Relaxed point defects in Cd3Te2Br2 (P-4m2)

Each is one defect in a periodic cell, named by the atoms that it adds and removes. Nearby atoms may have rearranged, and its site needn't be the most stable one. Unless it was free, the lattice is the bulk crystal's, which may come from another functional.

Se in place of one Br atom (Br15Cd24SeTe16, charge -1), relaxed in r2SCAN+rVV10:
56
Lattice="-9.0885 -9.0885 0 9.0885 -9.0885 0 0 -9.0885 11.296" pbc="T T T"
Cd 0.008 -18.143 0.016
Cd 0.009 -13.642 0.025
Cd -4.525 -8.962 0.037
Cd 4.516 -9.005 0.01
Te -4.527 -11.373 1.524
Te 4.542 -11.385 1.53
Te 0.003 -11.324 1.621
Te 0.005 -2.279 1.624
Te -0.02 -15.898 1.719
Te -0.044 -6.813 1.691
Te -4.799 -6.802 1.822
Te 4.645 -6.806 1.768
Cd -6.769 -11.427 3.183
Cd 6.787 -11.423 3.196
Cd -2.3 -11.312 3.213
Cd 2.31 -11.308 3.207
Cd -2.399 -6.812 3.223
Cd 2.283 -6.808 3.249
Cd -2.15 -15.909 3.534
Cd 1.958 -15.916 3.706
Br -2.553 -18.308 4.643
Br 2.605 -18.336 4.66
Br -6.806 -13.625 4.674
Br 6.825 -13.635 4.663
Br -2.331 -13.512 4.709
Br 2.357 -13.481 4.737
Br -2.272 -9.083 4.661
Br 2.277 -9.085 4.67
Se 0.031 -16.309 6.134
Br -4.515 -15.884 6.629
Br 4.531 -15.878 6.632
Br 0.005 -6.827 6.589
Br -0.018 -20.485 6.688
Br -0.017 -11.322 6.719
Br -4.544 -11.399 6.755
Br 4.543 -11.38 6.755
Cd -1.959 -15.822 7.674
Cd 1.994 -15.825 7.705
Cd -6.799 -15.881 7.976
Cd 6.815 -15.883 7.975
Cd 2.242 -20.351 8.12
Cd -2.259 -20.337 8.145
Cd 2.258 -11.371 8.131
Cd -2.272 -11.376 8.151
Te -2.249 -22.719 9.647
Te 2.26 -22.717 9.642
Te -2.288 -17.979 9.617
Te 2.28 -18.007 9.611
Te -2.274 -13.747 9.615
Te 2.26 -13.728 9.615
Te -6.81 -18.125 9.665
Te 6.816 -18.121 9.673
Cd -0.003 -18.132 11.238
Cd -4.548 -13.767 11.294
Cd -0.009 -13.663 11.269
Cd 4.546 -13.735 11.265

Se in place of one Br atom (Br15Cd24SeTe16, charge +1), relaxed in r2SCAN+rVV10:
56
Lattice="-9.0885 -9.0885 0 9.0885 -9.0885 0 0 -9.0885 11.296" pbc="T T T"
Cd 4.673 -9.11 0.132
Cd -4.956 -9.101 0.345
Te 0.125 -15.922 1.64
Te 0.07 -6.852 1.605
Te -0.033 -2.28 1.608
Te -0.072 -11.375 1.665
Te 4.534 -11.432 1.688
Te -4.405 -6.755 1.659
Te 4.572 -6.783 1.692
Te -4.567 -11.435 1.776
Cd -2.185 -16.091 3.167
Cd 2.409 -15.847 3.291
Cd 6.818 -11.475 3.285
Cd 2.235 -11.378 3.27
Cd -6.933 -11.336 3.339
Cd -2.107 -6.854 3.317
Cd 2.297 -6.817 3.312
Cd -2.263 -11.258 3.376
Br -2.281 -18.274 4.648
Br 2.166 -18.108 4.707
Br -2.032 -13.78 4.675
Br 6.783 -13.71 4.732
Br -6.841 -13.628 4.692
Br 2.135 -13.635 4.744
Br 2.175 -9.114 4.665
Br -2.387 -9.048 4.795
Br -4.648 -16.053 6.521
Br 0.05 -20.594 6.562
Br -4.467 -11.476 6.585
Br 4.599 -11.348 6.607
Br -0.071 -6.872 6.642
Br 4.369 -15.893 6.697
Br -0.031 -11.327 6.665
Cd -2.333 -14.899 7.174
Se -0.421 -16.748 7.298
Cd 2.318 -20.495 7.943
Cd 2.315 -11.466 7.941
Cd -2.186 -20.221 7.992
Cd -6.862 -15.885 7.986
Cd 6.703 -15.678 7.967
Cd -2.286 -11.104 8.121
Cd 2.09 -16.065 8.171
Te -1.857 -17.717 9.22
Te 2.212 -22.742 9.628
Te -2.307 -22.512 9.625
Te -6.747 -18.233 9.559
Te 2.251 -13.683 9.631
Te -2.297 -13.501 9.584
Te 2.455 -18.347 9.729
Te 6.844 -17.929 9.679
Cd -9.019 -18.179 11.24
Cd 0.104 -18.24 11.234
Cd -4.581 -13.617 11.198
Cd -0.064 -22.743 11.288
Cd -0.025 -13.657 11.255
Cd 4.524 -13.642 11.27

Se in place of one Br atom (Br31Cd48SeTe32, atomic moments summing to 0.6 μB), relaxed in r2SCAN+rVV10:
112
Lattice="9.0885 9.0885 -11.296 9.0885 -9.0885 -11.296 -9.0885 9.0885 -11.296" pbc="T T T"
Cd 6.81 6.793 -30.61
Cd 11.366 6.793 -30.611
Br 6.823 9.066 -29.193
Br 4.545 6.826 -27.265
Br 4.562 11.367 -27.273
Br 9.086 6.867 -27.239
Cd 6.804 6.844 -25.838
Te 2.274 9.098 -24.253
Te 6.819 9.152 -24.272
Te 2.274 13.629 -24.251
Te 2.271 4.548 -24.238
Te 6.811 4.554 -24.236
Te 11.368 4.553 -24.237
Cd 0.001 0.005 -22.579
Cd 4.541 0.008 -22.572
Cd 9.091 0.001 -22.583
Cd 13.638 0.008 -22.573
Cd 0 4.544 -22.579
Cd 4.542 4.543 -22.574
Cd 9.09 4.554 -22.586
Cd 4.553 9.109 -22.601
Cd 4.558 13.614 -22.608
Te 9.09 6.838 -20.952
Te 0.001 2.273 -20.92
Te 4.529 2.277 -20.913
Te 9.089 2.279 -20.936
Te 13.649 2.276 -20.912
Te -0.002 6.831 -20.939
Te 4.547 6.833 -20.94
Te 0.001 11.363 -20.931
Te 4.542 11.364 -20.923
Te -0.001 15.9 -20.936
Cd 6.824 -2.275 -19.309
Cd 11.354 -2.275 -19.308
Cd -2.26 2.277 -19.27
Cd 2.26 2.276 -19.269
Cd 6.815 2.275 -19.305
Cd 11.361 2.275 -19.305
Cd -2.275 6.842 -19.309
Cd 2.271 6.839 -19.309
Cd 6.824 6.824 -19.311
Cd -2.27 11.364 -19.297
Cd 2.269 11.363 -19.296
Br 2.267 -0.024 -17.898
Br 6.815 -0.002 -17.911
Br 11.363 -0.002 -17.911
Br -2.249 4.571 -17.89
Br 2.243 4.569 -17.887
Br 6.816 4.552 -17.912
Br 11.362 4.551 -17.911
Br -2.265 9.096 -17.887
Br 2.263 9.094 -17.888
Br 6.813 9.088 -17.899
Br -2.263 13.631 -17.886
Br 2.262 13.632 -17.886
Se -0.01 2.265 -16.29
Br 4.54 -2.264 -15.97
Br 9.087 -2.268 -15.978
Br 4.519 2.28 -15.982
Br 9.085 2.276 -15.978
Br -4.542 6.814 -15.967
Br 4.539 6.813 -15.969
Br 9.087 6.819 -15.976
Br -4.546 11.364 -15.968
Br -0.001 11.366 -15.957
Br 4.544 11.364 -15.969
Br -0.002 6.799 -15.938
Cd -2.123 2.272 -14.725
Cd 2.11 2.272 -14.734
Cd 6.816 -2.269 -14.575
Cd 11.357 -2.269 -14.574
Cd 6.794 2.276 -14.598
Cd 11.373 2.276 -14.596
Cd 6.815 6.82 -14.574
Cd -2.277 11.364 -14.56
Cd 2.275 11.363 -14.561
Cd 2.28 -2.247 -14.545
Cd -2.284 6.798 -14.538
Cd 2.28 6.797 -14.541
Te 6.813 0.01 -12.959
Te 2.268 0.064 -12.983
Te -2.264 4.486 -12.982
Te 2.263 4.485 -12.986
Te 6.812 4.541 -12.958
Te 6.817 -4.54 -12.943
Te -6.817 9.092 -12.94
Te -2.278 9.089 -12.935
Te 2.28 9.087 -12.938
Te 6.818 9.092 -12.941
Cd 4.548 -4.546 -11.278
Cd 0.004 0.019 -11.317
Cd 4.535 0.021 -11.308
Cd 9.088 0.012 -11.304
Cd 0.003 4.536 -11.315
Cd 4.53 4.526 -11.313
Cd 9.087 4.54 -11.302
Te -4.535 6.801 -9.651
Te 0.002 6.804 -9.655
Te 4.535 6.801 -9.652
Te 4.541 -2.254 -9.647
Te 0.002 2.278 -9.632
Te 4.546 2.276 -9.628
Cd 2.266 -2.265 -8.014
Cd -2.27 2.273 -8.002
Cd 2.271 2.274 -8
Br 2.276 -0.001 -6.602
Br -2.275 4.547 -6.603
Br 2.276 4.548 -6.602
Br -0.001 2.275 -4.678
Cd 2.269 -2.269 -3.277
Cd -2.272 2.275 -3.275
Cd 2.269 2.275 -3.275
